Relaxed structures from a DFT study of an adatom of Ti on free-standing monolayer 2H-WTe2

They can include metastable forms and reference structures, such as a clean host or a free molecule. Learned potentials proposed many of the starting structures, and made any amorphous part.

A slab (Te72TiW36, charge -2, net moment 4 μB), relaxed in HSE06:
109
Lattice="21.1208 0 0 -10.5604 18.2912 0 0 0 20" pbc="T T F"
Te 10.56 14.154 7.207
Te 7.028 2.039 7.431
Te 10.562 2.026 7.428
Te 14.095 2.038 7.431
Te 3.517 2.08 7.36
Te 17.605 2.081 7.36
Te -1.758 5.074 7.442
Te 1.759 5.073 7.442
Te 5.283 5.084 7.438
Te 8.801 5.083 7.413
Te 12.322 5.083 7.412
Te 15.84 5.084 7.437
Te -3.518 8.132 7.411
Te 0.001 8.124 7.418
Te 3.52 8.131 7.411
Te 7.035 8.14 7.415
Te 10.561 8.122 7.406
Te 14.087 8.14 7.415
Te -5.278 11.185 7.413
Te -1.764 11.172 7.426
Te 1.765 11.171 7.426
Te 5.279 11.185 7.413
Te 8.818 11.178 7.441
Te 12.303 11.177 7.44
Te -3.486 14.203 7.362
Te 0.001 14.226 7.434
Te 3.488 14.203 7.361
Te -1.765 17.266 7.42
Te 1.767 17.266 7.42
Te 0.001 1.994 7.502
Te -7.056 14.256 7.513
Te 7.056 14.256 7.512
Te -8.766 17.218 7.547
Te 8.769 17.218 7.547
Te -5.298 17.271 7.481
Te 5.301 17.271 7.483
W 7.065 0.012 9.221
W 14.058 0.011 9.221
W 3.565 0.192 9.248
W 17.56 0.193 9.248
W 5.243 3.043 9.228
W 15.879 3.043 9.228
W 1.831 3.05 9.244
W 8.798 3.061 9.212
W 12.325 3.06 9.212
W 19.292 3.051 9.244
W -3.519 6.118 9.219
W 0.001 6.106 9.226
W 3.52 6.117 9.219
W 7.053 6.111 9.211
W 10.562 6.095 9.209
W 14.07 6.111 9.211
W -1.76 9.132 9.213
W 1.762 9.132 9.213
W 8.81 9.118 9.211
W 12.312 9.118 9.211
W -5.266 9.152 9.211
W 5.267 9.151 9.211
W 14.09 12.149 9.218
W -3.517 12.217 9.214
W 0.001 12.182 9.212
W 3.518 12.217 9.214
W 7.031 12.151 9.218
W 10.561 12.301 9.227
W 9.06 15.034 9.241
W 12.059 15.034 9.24
W -5.137 15.185 9.229
W -1.784 15.222 9.215
W 1.786 15.222 9.216
W 5.139 15.183 9.229
W 0.001 18.273 9.212
W 10.563 18.265 9.29
Te -7.037 14.225 10.948
Te -8.695 17.173 10.942
Te 8.699 17.174 10.941
Te 7.043 2.041 11.009
Te 10.562 2.027 10.996
Te 14.08 2.041 11.009
Te 0.001 2.079 11.004
Te -1.768 5.106 11.018
Te 1.769 5.105 11.018
Te 5.292 5.097 11
Te 8.804 5.086 11.008
Te 12.319 5.086 11.008
Te 15.831 5.097 11
Te -3.521 8.14 11.016
Te 0.001 8.138 11.017
Te 3.523 8.139 11.016
Te 7.036 8.14 11.006
Te 10.561 8.119 11.013
Te 14.086 8.14 11.005
Te -5.274 11.178 11.014
Te -1.762 11.171 10.999
Te 1.763 11.171 10.999
Te 5.275 11.178 11.014
Te 8.813 11.164 10.996
Te 12.309 11.164 10.996
Te 0.001 14.223 10.994
Te 7.038 14.226 10.95
Te -5.262 17.267 10.985
Te -1.755 17.265 11.011
Te 1.757 17.265 11.011
Te 5.265 17.267 10.984
Te 3.541 2.098 11.128
Te 17.582 2.099 11.128
Te -3.473 14.194 11.078
Te 3.474 14.194 11.078
Te 10.56 14.133 11.28
Ti 10.562 18.163 12.793

A slab (Te72TiW36, charge +2, net moment 2 μB), relaxed in rev-vdW-DF2:
109
Lattice="21.2486 0 0 -10.6243 18.4018 0 0 0 20" pbc="T T F"
Te 3.55 2.05 7.376
Te 10.624 2.049 7.36
Te 7.082 2.051 7.378
Te 14.166 2.051 7.378
Te 17.699 2.05 7.375
Te -1.78 5.107 7.387
Te 1.78 5.106 7.387
Te 5.318 5.108 7.377
Te 8.856 5.113 7.359
Te 12.392 5.113 7.359
Te 15.931 5.109 7.377
Te -3.546 8.178 7.364
Te 0 8.167 7.378
Te 3.546 8.177 7.364
Te 7.086 8.176 7.361
Te 10.624 8.174 7.358
Te 14.162 8.176 7.362
Te -5.316 11.243 7.363
Te -1.773 11.245 7.364
Te 1.773 11.245 7.364
Te 5.316 11.242 7.363
Te 8.859 11.241 7.378
Te 12.389 11.241 7.378
Te -7.093 14.307 7.387
Te -3.552 14.319 7.38
Te 0 14.315 7.363
Te 3.552 14.319 7.38
Te 7.093 14.307 7.386
Te 10.624 14.302 7.374
Te -5.313 17.39 7.385
Te -1.77 17.384 7.365
Te 1.77 17.385 7.364
Te 5.313 17.39 7.385
Te 0 2.047 7.451
Te -8.852 17.378 7.452
Te 8.851 17.378 7.452
W 3.58 0.043 9.227
W 7.093 0.004 9.194
W 10.624 0.007 9.182
W 14.155 0.004 9.193
W 17.667 0.044 9.227
W 1.827 3.078 9.227
W 5.309 3.066 9.206
W 8.861 3.074 9.184
W 12.387 3.075 9.184
W 15.94 3.067 9.205
W 19.421 3.078 9.227
W 0 6.118 9.203
W 3.552 6.141 9.194
W 7.093 6.135 9.184
W 10.624 6.134 9.18
W 14.156 6.135 9.184
W 17.696 6.142 9.194
W -1.778 9.2 9.184
W 1.778 9.2 9.184
W 5.318 9.199 9.182
W 8.858 9.189 9.184
W 12.39 9.19 9.184
W 15.931 9.199 9.182
W -3.548 12.262 9.184
W 0 12.27 9.18
W 3.548 12.261 9.183
W 7.081 12.255 9.193
W 10.624 12.271 9.205
W 14.168 12.255 9.194
W -5.329 15.345 9.203
W -1.767 15.342 9.184
W 1.767 15.343 9.183
W 5.329 15.345 9.202
W 8.873 15.279 9.227
W 12.375 15.279 9.227
W 0 0.001 9.266
Te 10.624 2.048 11.004
Te 0 2.14 10.998
Te 7.104 2.052 11.009
Te 14.144 2.053 11.008
Te 5.33 5.126 11.01
Te 8.861 5.115 11.004
Te 12.388 5.115 11.004
Te 15.919 5.126 11.01
Te -1.793 5.151 11.027
Te 1.793 5.151 11.027
Te -3.549 8.191 11.006
Te 0 8.187 11.001
Te 3.549 8.19 11.006
Te 7.086 8.176 11.003
Te 10.624 8.169 11.005
Te 14.163 8.176 11.002
Te -5.306 11.234 11.008
Te -1.769 11.247 10.999
Te 1.77 11.247 10.999
Te 5.306 11.233 11.007
Te 8.85 11.222 11.008
Te 12.399 11.222 11.008
Te -7.061 14.273 11.027
Te -3.535 14.309 10.999
Te 0 14.311 11
Te 3.535 14.309 10.998
Te 7.061 14.273 11.027
Te -8.772 17.332 10.995
Te 8.771 17.332 10.996
Te -5.268 17.379 11.029
Te -1.757 17.38 11.006
Te 1.757 17.38 11.006
Te 5.267 17.379 11.028
Te 3.579 2.067 11.063
Te 17.669 2.067 11.063
Te 10.624 14.268 11.064
Ti 10.622 18.4 12.642

A slab (Te162TiW81, charge +2, net moment 2 μB), relaxed in r2SCAN+rVV10:
244
Lattice="31.8425 0 0 -15.9212 27.5764 0 0 0 20" pbc="T T F"
Te 14.153 8.171 7.349
Te 17.69 8.171 7.349
Te 15.921 11.234 7.349
Te -1.771 17.362 7.35
Te 1.771 17.362 7.35
Te 0 20.43 7.35
Te 3.545 2.047 7.425
Te 7.073 2.049 7.414
Te 10.612 2.046 7.376
Te 14.151 2.046 7.356
Te 17.691 2.046 7.356
Te 21.23 2.048 7.372
Te 24.768 2.049 7.414
Te 28.297 2.048 7.424
Te -1.778 5.1 7.428
Te 1.778 5.1 7.428
Te 5.311 5.101 7.412
Te 8.847 5.107 7.376
Te 12.383 5.108 7.359
Te 15.921 5.108 7.351
Te 19.46 5.108 7.359
Te 22.996 5.108 7.376
Te 26.531 5.102 7.412
Te -3.542 8.164 7.387
Te 0 8.153 7.407
Te 3.542 8.164 7.387
Te 7.078 8.167 7.376
Te 10.616 8.17 7.359
Te 21.227 8.17 7.359
Te 24.765 8.167 7.376
Te -5.31 11.229 7.366
Te -1.769 11.224 7.372
Te 1.769 11.224 7.372
Te 5.31 11.229 7.366
Te 8.848 11.232 7.356
Te 12.385 11.234 7.351
Te 19.458 11.234 7.351
Te 22.995 11.232 7.356
Te -7.08 14.297 7.355
Te -3.541 14.294 7.355
Te 0 14.291 7.357
Te 3.541 14.294 7.355
Te 7.08 14.297 7.355
Te 10.618 14.298 7.356
Te 14.154 14.298 7.359
Te 17.689 14.298 7.359
Te 21.225 14.298 7.356
Te -8.851 17.364 7.366
Te -5.313 17.363 7.355
Te 5.313 17.363 7.355
Te 8.851 17.364 7.366
Te 12.389 17.362 7.373
Te 15.921 17.361 7.375
Te 19.454 17.362 7.373
Te -10.622 20.427 7.386
Te -7.086 20.432 7.369
Te -3.545 20.431 7.357
Te 3.544 20.431 7.357
Te 7.086 20.432 7.369
Te 10.623 20.427 7.386
Te 14.159 20.425 7.413
Te 17.684 20.425 7.413
Te -12.395 23.487 7.428
Te -8.861 23.5 7.408
Te -5.317 23.497 7.372
Te -1.772 23.496 7.355
Te 1.772 23.496 7.355
Te 5.317 23.498 7.369
Te 8.861 23.5 7.408
Te 12.395 23.487 7.427
Te 15.921 23.481 7.424
Te -10.617 26.566 7.427
Te -7.081 26.562 7.387
Te -3.542 26.56 7.366
Te 0 26.56 7.355
Te 3.542 26.56 7.366
Te 7.08 26.562 7.387
Te 10.616 26.567 7.426
Te 0 2.046 7.502
Te -14.151 26.554 7.504
Te 14.15 26.554 7.504
W 15.921 9.192 9.148
W 0 18.384 9.147
W 7.09 0.002 9.211
W 10.617 0.004 9.176
W 14.155 0.005 9.158
W 17.688 0.005 9.158
W 21.225 0.007 9.175
W 24.752 0.002 9.21
W 5.307 3.065 9.228
W 8.859 3.075 9.188
W 12.389 3.068 9.163
W 15.921 3.068 9.154
W 19.454 3.068 9.163
W 22.983 3.075 9.188
W 26.536 3.066 9.227
W 0 6.114 9.223
W 3.549 6.14 9.211
W 7.092 6.133 9.188
W 10.619 6.131 9.166
W 14.155 6.132 9.152
W 17.688 6.132 9.152
W 21.223 6.131 9.166
W 24.75 6.133 9.188
W 28.293 6.14 9.21
W -1.778 9.191 9.186
W 1.778 9.192 9.186
W 5.312 9.193 9.176
W 8.852 9.194 9.163
W 12.388 9.193 9.152
W 19.455 9.193 9.152
W 22.991 9.194 9.163
W 26.53 9.193 9.176
W -3.54 12.255 9.162
W 0 12.252 9.164
W 3.539 12.255 9.162
W 7.082 12.256 9.158
W 10.618 12.254 9.154
W 14.154 12.252 9.152
W 17.689 12.252 9.152
W 21.225 12.254 9.154
W 24.76 12.256 9.158
W -5.31 15.318 9.153
W -1.771 15.319 9.151
W 1.771 15.319 9.151
W 5.31 15.318 9.153
W 8.848 15.315 9.158
W 12.384 15.313 9.163
W 15.921 15.314 9.165
W 19.458 15.313 9.163
W 22.994 15.315 9.158
W -7.078 18.384 9.162
W -3.54 18.384 9.151
W 3.54 18.384 9.151
W 7.078 18.384 9.162
W 10.619 18.379 9.175
W 14.156 18.366 9.188
W 17.686 18.366 9.188
W 21.224 18.379 9.175
W -8.852 21.44 9.186
W 8.852 21.44 9.186
W 12.378 21.433 9.21
W 15.921 21.448 9.227
W 19.465 21.432 9.211
W -5.311 21.45 9.164
W -1.769 21.45 9.151
W 1.769 21.45 9.151
W 5.311 21.451 9.163
W -10.629 24.521 9.223
W -7.071 24.521 9.186
W -3.539 24.514 9.162
W 0 24.516 9.153
W 3.539 24.514 9.162
W 7.071 24.521 9.186
W 10.629 24.521 9.222
W 0 0.002 9.303
W 3.583 0.041 9.257
W 28.259 0.041 9.256
W 1.825 3.081 9.257
W 30.017 3.081 9.257
W 14.166 24.453 9.256
W 17.675 24.453 9.257
Te -1.768 17.364 10.948
Te 1.768 17.364 10.948
Te 0 20.425 10.948
Te 10.636 2.048 10.975
Te 14.16 2.046 10.958
Te 17.683 2.046 10.958
Te 21.206 2.049 10.977
Te 0 2.146 11.006
Te 7.112 2.054 11.003
Te 24.73 2.055 11.002
Te 5.335 5.133 11.004
Te 8.869 5.12 10.984
Te 12.395 5.113 10.96
Te 15.921 5.111 10.953
Te 19.447 5.113 10.96
Te 22.974 5.12 10.984
Te 26.507 5.133 11.004
Te -1.795 5.158 11.031
Te 1.795 5.158 11.032
Te -3.553 8.198 10.994
Te 0 8.193 10.99
Te 3.553 8.198 10.993
Te 7.092 8.187 10.975
Te 10.626 8.178 10.96
Te 14.156 8.173 10.952
Te 17.686 8.173 10.952
Te 21.217 8.178 10.96
Te 24.751 8.187 10.975
Te -5.314 11.246 10.963
Te -1.772 11.248 10.97
Te 1.772 11.248 10.97
Te 5.314 11.246 10.963
Te 8.852 11.239 10.958
Te 12.387 11.233 10.953
Te 15.921 11.23 10.952
Te 19.456 11.233 10.953
Te 22.99 11.239 10.958
Te -7.076 14.299 10.956
Te -3.539 14.304 10.954
Te 0 14.305 10.953
Te 3.539 14.304 10.954
Te 7.076 14.299 10.956
Te 10.614 14.291 10.958
Te 14.152 14.285 10.96
Te 17.691 14.285 10.96
Te 21.229 14.291 10.958
Te 12.378 17.34 10.976
Te 15.921 17.335 10.985
Te 19.465 17.34 10.976
Te -8.839 17.351 10.963
Te -5.303 17.36 10.954
Te 5.303 17.36 10.954
Te 8.839 17.351 10.963
Te -10.599 20.4 10.995
Te -7.065 20.418 10.97
Te -3.533 20.424 10.953
Te 3.533 20.424 10.953
Te 7.065 20.418 10.97
Te 10.599 20.4 10.994
Te 14.144 20.388 11.003
Te 17.698 20.389 11.003
Te -12.353 23.443 11.032
Te 12.352 23.443 11.032
Te -8.827 23.48 10.989
Te -5.294 23.487 10.97
Te -1.764 23.489 10.954
Te 1.764 23.489 10.954
Te 5.294 23.486 10.97
Te 8.827 23.481 10.988
Te -14.063 26.503 11.003
Te 14.062 26.503 11.003
Te -10.558 26.552 11.033
Te -7.045 26.555 10.994
Te -3.524 26.555 10.963
Te 0 26.555 10.956
Te 3.524 26.555 10.963
Te 7.045 26.555 10.994
Te 10.557 26.552 11.032
Te 3.583 2.069 11.07
Te 28.259 2.069 11.07
Te 15.921 23.438 11.071
Ti 0 -0.001 12.651

A slab (Te72TiW36, charge +1, net moment 3 μB), relaxed in r2SCAN+rVV10:
109
Lattice="21.2283 0 0 -10.6142 18.3843 0 0 0 20" pbc="T T F"
Te 0.001 2.045 7.347
Te 3.547 2.048 7.297
Te 7.077 2.046 7.306
Te 10.615 2.045 7.297
Te 14.152 2.046 7.306
Te 17.682 2.048 7.297
Te -1.773 5.107 7.308
Te 1.775 5.107 7.308
Te 5.311 5.106 7.305
Te 8.848 5.108 7.295
Te 12.382 5.108 7.295
Te 15.919 5.106 7.305
Te -3.539 8.172 7.297
Te 0.001 8.166 7.305
Te 3.541 8.172 7.297
Te 7.079 8.17 7.297
Te 10.615 8.169 7.295
Te 14.151 8.17 7.297
Te -5.307 11.233 7.297
Te -1.769 11.235 7.298
Te 1.77 11.235 7.298
Te 5.308 11.233 7.297
Te 8.849 11.233 7.306
Te 12.381 11.233 7.306
Te -7.078 14.295 7.308
Te -3.542 14.302 7.306
Te 0.001 14.3 7.298
Te 3.543 14.302 7.306
Te 7.079 14.294 7.308
Te 10.615 14.289 7.297
Te -8.843 17.362 7.347
Te -5.304 17.367 7.308
Te -1.767 17.364 7.297
Te 1.768 17.364 7.297
Te 5.305 17.367 7.308
Te 8.844 17.362 7.347
W 0 0 9.139
W 3.564 0.031 9.117
W 7.085 0.001 9.103
W 10.615 0.002 9.098
W 14.145 0.001 9.103
W 17.665 0.031 9.117
W 1.809 3.071 9.117
W 5.304 3.062 9.11
W 8.85 3.069 9.099
W 12.379 3.069 9.099
W 15.926 3.062 9.11
W 19.42 3.071 9.117
W -3.542 6.135 9.103
W 0.001 6.12 9.108
W 3.544 6.135 9.103
W 7.083 6.129 9.099
W 10.615 6.128 9.097
W 14.146 6.129 9.099
W -5.308 9.192 9.098
W -1.772 9.192 9.099
W 1.774 9.192 9.099
W 5.31 9.191 9.098
W 8.848 9.186 9.099
W 12.381 9.186 9.099
W -7.072 12.249 9.103
W 7.073 12.249 9.103
W -3.54 12.253 9.099
W 0.001 12.257 9.097
W 3.541 12.253 9.099
W 10.615 12.261 9.11
W -5.314 15.325 9.109
W -1.766 15.324 9.099
W 1.767 15.324 9.099
W 5.315 15.325 9.108
W 8.86 15.282 9.117
W 12.369 15.283 9.117
Te 7.088 2.047 10.901
Te 10.615 2.044 10.899
Te 14.142 2.047 10.901
Te 0.001 2.099 10.894
Te 3.557 2.054 10.931
Te 17.672 2.054 10.931
Te -1.781 5.127 10.909
Te 1.783 5.127 10.909
Te 5.317 5.115 10.901
Te 8.85 5.109 10.9
Te 12.38 5.109 10.9
Te 15.913 5.115 10.901
Te -3.541 8.178 10.902
Te 0.001 8.175 10.898
Te 3.542 8.178 10.901
Te 7.078 8.17 10.899
Te 10.615 8.166 10.901
Te 14.152 8.17 10.899
Te -5.302 11.229 10.902
Te -1.767 11.236 10.898
Te 1.769 11.236 10.898
Te 5.304 11.228 10.902
Te 8.844 11.223 10.901
Te 12.386 11.223 10.901
Te -7.065 14.278 10.909
Te -3.534 14.297 10.898
Te 0.001 14.298 10.899
Te 3.535 14.297 10.897
Te 7.066 14.277 10.909
Te 10.615 14.277 10.932
Te -8.797 17.335 10.894
Te 8.797 17.335 10.894
Te -5.283 17.364 10.91
Te -1.761 17.363 10.902
Te 1.762 17.363 10.902
Te 5.284 17.364 10.909
Ti -0.001 0.001 12.705

A slab (Te72TiW36, charge +1, net moment 1 μB), relaxed in rev-vdW-DF2:
109
Lattice="21.2486 0 0 -10.6243 18.4018 0 0 0 20" pbc="T T F"
Te 10.624 14.278 7.325
Te 0.001 2.045 7.385
Te 3.549 2.041 7.404
Te 7.085 2.042 7.394
Te 10.624 2.045 7.398
Te 14.163 2.042 7.394
Te 17.7 2.043 7.401
Te -1.772 5.112 7.407
Te 1.772 5.111 7.406
Te 5.319 5.118 7.403
Te 8.855 5.122 7.416
Te 12.393 5.122 7.413
Te 15.93 5.119 7.402
Te -3.548 8.189 7.433
Te 0 8.18 7.41
Te 3.549 8.189 7.437
Te 7.078 8.195 7.396
Te 10.624 8.194 7.4
Te 14.171 8.194 7.396
Te -5.328 11.249 7.427
Te -1.77 11.247 7.414
Te 1.771 11.247 7.413
Te 5.327 11.248 7.424
Te -7.065 14.294 7.376
Te -3.546 14.307 7.434
Te 0 14.311 7.415
Te 3.547 14.307 7.437
Te 7.064 14.292 7.374
Te -8.854 17.384 7.384
Te -5.306 17.374 7.394
Te -1.768 17.374 7.407
Te 1.768 17.374 7.405
Te 5.305 17.374 7.39
Te 8.852 17.388 7.381
Te 8.944 11.322 7.637
Te 12.305 11.32 7.632
W 8.895 15.298 9.145
W -0.001 0.019 9.207
W 7.083 0 9.218
W 10.626 0.005 9.22
W 14.166 -0.001 9.216
W -1.762 3.053 9.216
W 1.762 3.053 9.216
W 5.324 3.069 9.216
W 8.85 3.061 9.216
W 12.398 3.063 9.216
W 15.926 3.07 9.214
W 0.001 6.132 9.224
W 3.545 6.12 9.226
W 17.703 6.122 9.225
W 7.077 6.157 9.226
W 10.626 6.158 9.228
W 14.169 6.155 9.225
W -1.759 9.207 9.234
W 1.758 9.209 9.235
W 5.341 9.211 9.248
W 15.911 9.208 9.247
W -3.541 12.248 9.239
W 3.542 12.244 9.239
W 0.001 12.269 9.234
W -5.353 15.347 9.223
W -1.766 15.338 9.233
W 1.765 15.34 9.233
W 12.351 15.292 9.15
W 5.356 15.35 9.222
W -7.064 18.388 9.207
W 7.062 18.389 9.205
W 8.841 9.106 9.254
W 12.407 9.108 9.253
W -7.029 12.327 9.275
W 7.023 12.326 9.275
W 10.631 12.631 9.517
Te 0 2.047 11.046
Te 3.549 2.043 11.023
Te 7.085 2.043 11.038
Te 10.625 2.047 11.036
Te 14.164 2.043 11.035
Te 17.699 2.044 11.022
Te -1.771 5.101 11.036
Te 1.771 5.101 11.037
Te 5.317 5.106 11.04
Te 8.853 5.108 11.029
Te 12.396 5.108 11.03
Te 15.931 5.106 11.038
Te -3.537 8.174 11.038
Te 3.538 8.175 11.036
Te -3.563 14.318 11.034
Te 3.565 14.318 11.03
Te -8.85 17.409 11.044
Te -5.3 17.382 11.043
Te -1.768 17.386 11.04
Te 1.769 17.386 11.041
Te 5.3 17.383 11.042
Te 8.846 17.412 11.043
Te 0 8.17 11.052
Te 7.062 8.156 11.09
Te 10.625 8.161 11.094
Te 14.187 8.154 11.087
Te -5.289 11.248 11.083
Te -1.763 11.246 11.057
Te 1.763 11.246 11.059
Te 5.29 11.248 11.086
Te 8.781 11.199 11.053
Te 12.47 11.194 11.057
Te 0 14.314 11.052
Te -7.156 14.353 11.066
Te 7.159 14.354 11.064
Ti 10.617 15.281 11.094
Te 10.628 13.321 12.675

A slab (Te162TiW81, charge +1, net moment 1 μB), relaxed in r2SCAN+rVV10:
244
Lattice="31.8425 0 0 -15.9212 27.5764 0 0 0 20" pbc="T T F"
Te 15.921 23.455 7.341
Te 0 2.037 7.377
Te 3.547 2.033 7.396
Te 7.081 2.038 7.396
Te 10.618 2.039 7.394
Te 14.153 2.039 7.395
Te 17.689 2.039 7.395
Te 21.225 2.039 7.393
Te 24.761 2.038 7.394
Te 28.296 2.033 7.396
Te -1.771 5.098 7.392
Te 1.772 5.098 7.393
Te 5.312 5.106 7.384
Te 8.848 5.105 7.39
Te 12.385 5.104 7.39
Te 15.921 5.105 7.39
Te 19.458 5.105 7.389
Te 22.994 5.106 7.389
Te 26.531 5.106 7.383
Te -3.539 8.17 7.39
Te 0 8.168 7.387
Te 3.54 8.169 7.391
Te 7.078 8.171 7.389
Te 10.617 8.172 7.39
Te 14.153 8.171 7.39
Te 17.69 8.171 7.389
Te 21.226 8.172 7.39
Te 24.764 8.171 7.388
Te -5.309 11.238 7.395
Te -1.769 11.236 7.394
Te 1.77 11.236 7.394
Te 5.31 11.238 7.395
Te 8.846 11.239 7.397
Te 12.384 11.237 7.389
Te 15.921 11.24 7.397
Te 19.459 11.237 7.39
Te 22.997 11.24 7.396
Te -7.078 14.305 7.4
Te -3.541 14.303 7.405
Te 0 14.302 7.402
Te 3.541 14.303 7.406
Te 7.079 14.305 7.4
Te 10.62 14.307 7.412
Te 14.153 14.312 7.418
Te 17.69 14.312 7.417
Te 21.223 14.308 7.413
Te -8.854 17.376 7.44
Te -5.311 17.367 7.413
Te -1.77 17.367 7.408
Te 1.77 17.366 7.408
Te 5.311 17.367 7.412
Te 8.854 17.376 7.441
Te 12.377 17.38 7.4
Te 15.921 17.381 7.416
Te 19.466 17.38 7.4
Te -10.632 20.43 7.435
Te -7.079 20.43 7.411
Te -3.541 20.429 7.417
Te 0 20.429 7.41
Te 3.541 20.429 7.417
Te 7.079 20.43 7.411
Te 10.631 20.429 7.433
Te -12.366 23.467 7.38
Te -8.853 23.485 7.439
Te -5.311 23.49 7.413
Te -1.77 23.491 7.41
Te 1.77 23.491 7.409
Te 5.311 23.489 7.412
Te 8.853 23.485 7.439
Te 12.365 23.466 7.379
Te -10.609 26.547 7.394
Te -7.074 26.55 7.402
Te 7.074 26.549 7.401
Te 10.609 26.547 7.391
Te -14.151 26.559 7.381
Te -3.538 26.551 7.407
Te 0 26.552 7.403
Te 3.538 26.551 7.406
Te 14.151 26.561 7.38
Te 14.244 20.503 7.644
Te 17.598 20.502 7.643
W 14.19 24.48 9.133
W 17.652 24.477 9.135
W -0.001 0.018 9.187
W 10.611 0.003 9.2
W 14.154 0.001 9.2
W 17.689 0.002 9.2
W 21.232 0.003 9.2
W -1.76 3.045 9.188
W 1.76 3.044 9.189
W 5.313 3.07 9.19
W 8.85 3.064 9.191
W 12.385 3.064 9.192
W 15.921 3.065 9.193
W 19.458 3.064 9.192
W 22.992 3.064 9.19
W 26.53 3.07 9.189
W 0 6.124 9.185
W 3.545 6.121 9.186
W 7.076 6.126 9.187
W 10.617 6.128 9.188
W 14.152 6.128 9.188
W 17.69 6.129 9.188
W 21.226 6.128 9.187
W 24.767 6.126 9.186
W 28.297 6.121 9.186
W -1.767 9.187 9.188
W 1.767 9.187 9.189
W 5.31 9.19 9.189
W 8.846 9.19 9.189
W 12.386 9.196 9.189
W 15.922 9.192 9.19
W 19.457 9.195 9.189
W 22.997 9.191 9.189
W 26.533 9.19 9.189
W -7.077 12.262 9.197
W -3.539 12.253 9.196
W 0 12.254 9.195
W 3.539 12.252 9.196
W 7.077 12.262 9.197
W 10.622 12.251 9.197
W 14.146 12.252 9.197
W 17.697 12.253 9.197
W 21.222 12.251 9.197
W -8.841 15.311 9.211
W -5.314 15.32 9.206
W -1.768 15.321 9.203
W 1.768 15.321 9.203
W 5.314 15.32 9.206
W 8.842 15.31 9.211
W 12.382 15.348 9.213
W 15.922 15.341 9.217
W 19.46 15.348 9.214
W 14.131 18.289 9.247
W 17.711 18.29 9.247
W -7.066 18.401 9.219
W -3.538 18.381 9.211
W 0 18.385 9.208
W 3.538 18.381 9.211
W 7.066 18.401 9.219
W 10.645 18.392 9.237
W 21.199 18.391 9.238
W -8.843 21.426 9.226
W 8.844 21.424 9.226
W -5.316 21.45 9.215
W -1.767 21.451 9.211
W 1.767 21.451 9.211
W 5.316 21.451 9.215
W -10.66 24.526 9.209
W -7.072 24.521 9.215
W -3.54 24.51 9.209
W 0 24.514 9.207
W 3.541 24.51 9.209
W 7.072 24.521 9.214
W 10.66 24.528 9.207
W -12.364 27.562 9.19
W -8.845 27.571 9.199
W 8.846 27.571 9.197
W 12.364 27.562 9.188
W -12.33 21.509 9.267
W 12.326 21.508 9.266
W 15.924 21.808 9.509
Te 0 2.047 11.004
Te 3.546 2.045 10.982
Te 7.081 2.047 10.99
Te 10.617 2.048 10.995
Te 14.153 2.047 10.994
Te 17.69 2.047 10.994
Te 21.226 2.048 10.994
Te 24.762 2.047 10.989
Te 28.296 2.045 10.981
Te -1.771 5.101 10.98
Te 1.771 5.1 10.98
Te 5.311 5.11 10.991
Te 8.848 5.109 10.987
Te 12.385 5.109 10.989
Te 15.921 5.109 10.989
Te 19.458 5.109 10.988
Te 22.995 5.109 10.986
Te 26.531 5.11 10.99
Te -3.539 8.166 10.985
Te 0 8.164 10.988
Te 3.539 8.166 10.985
Te 7.078 8.168 10.988
Te 10.616 8.17 10.987
Te 14.153 8.17 10.988
Te 17.69 8.169 10.988
Te 21.226 8.17 10.986
Te 24.765 8.168 10.987
Te -5.308 11.23 10.992
Te -1.769 11.228 10.991
Te 1.769 11.228 10.992
Te 5.308 11.23 10.992
Te 8.845 11.23 10.991
Te 12.383 11.227 10.999
Te 15.921 11.23 10.992
Te 19.46 11.227 10.999
Te 22.997 11.23 10.991
Te -7.073 14.292 11.01
Te -3.538 14.294 10.998
Te 0 14.293 10.999
Te 3.538 14.294 10.998
Te 7.074 14.292 11.01
Te 10.616 14.289 11.001
Te 14.15 14.291 10.999
Te 17.693 14.291 11
Te 21.227 14.289 11.001
Te -8.838 17.36 11.007
Te -5.303 17.359 11.012
Te -1.767 17.36 11.007
Te 1.767 17.36 11.007
Te 5.303 17.358 11.012
Te 8.839 17.36 11.005
Te -7.066 20.43 11.029
Te -3.536 20.427 11.008
Te 0 20.427 11.009
Te 3.537 20.427 11.007
Te 7.066 20.43 11.029
Te 14.079 20.379 11.03
Te 17.763 20.379 11.032
Te -12.454 23.536 11.036
Te -8.866 23.499 10.998
Te -5.308 23.495 11.014
Te -1.768 23.494 11.009
Te 1.769 23.494 11.008
Te 5.309 23.495 11.014
Te 8.866 23.499 10.996
Te 12.453 23.536 11.034
Te -14.15 26.587 11.01
Te -10.602 26.56 11.009
Te -7.074 26.564 11.007
Te -3.538 26.56 11
Te 0 26.559 11.002
Te 3.539 26.56 10.999
Te 7.074 26.564 11.006
Te 10.602 26.561 11.008
Te 14.149 26.589 11.01
Te 12.359 17.337 11.066
Te 15.921 17.343 11.063
Te 19.484 17.337 11.066
Te -10.59 20.43 11.054
Te 10.589 20.43 11.055
Ti 15.919 24.459 11.077
Te 15.917 22.512 12.659
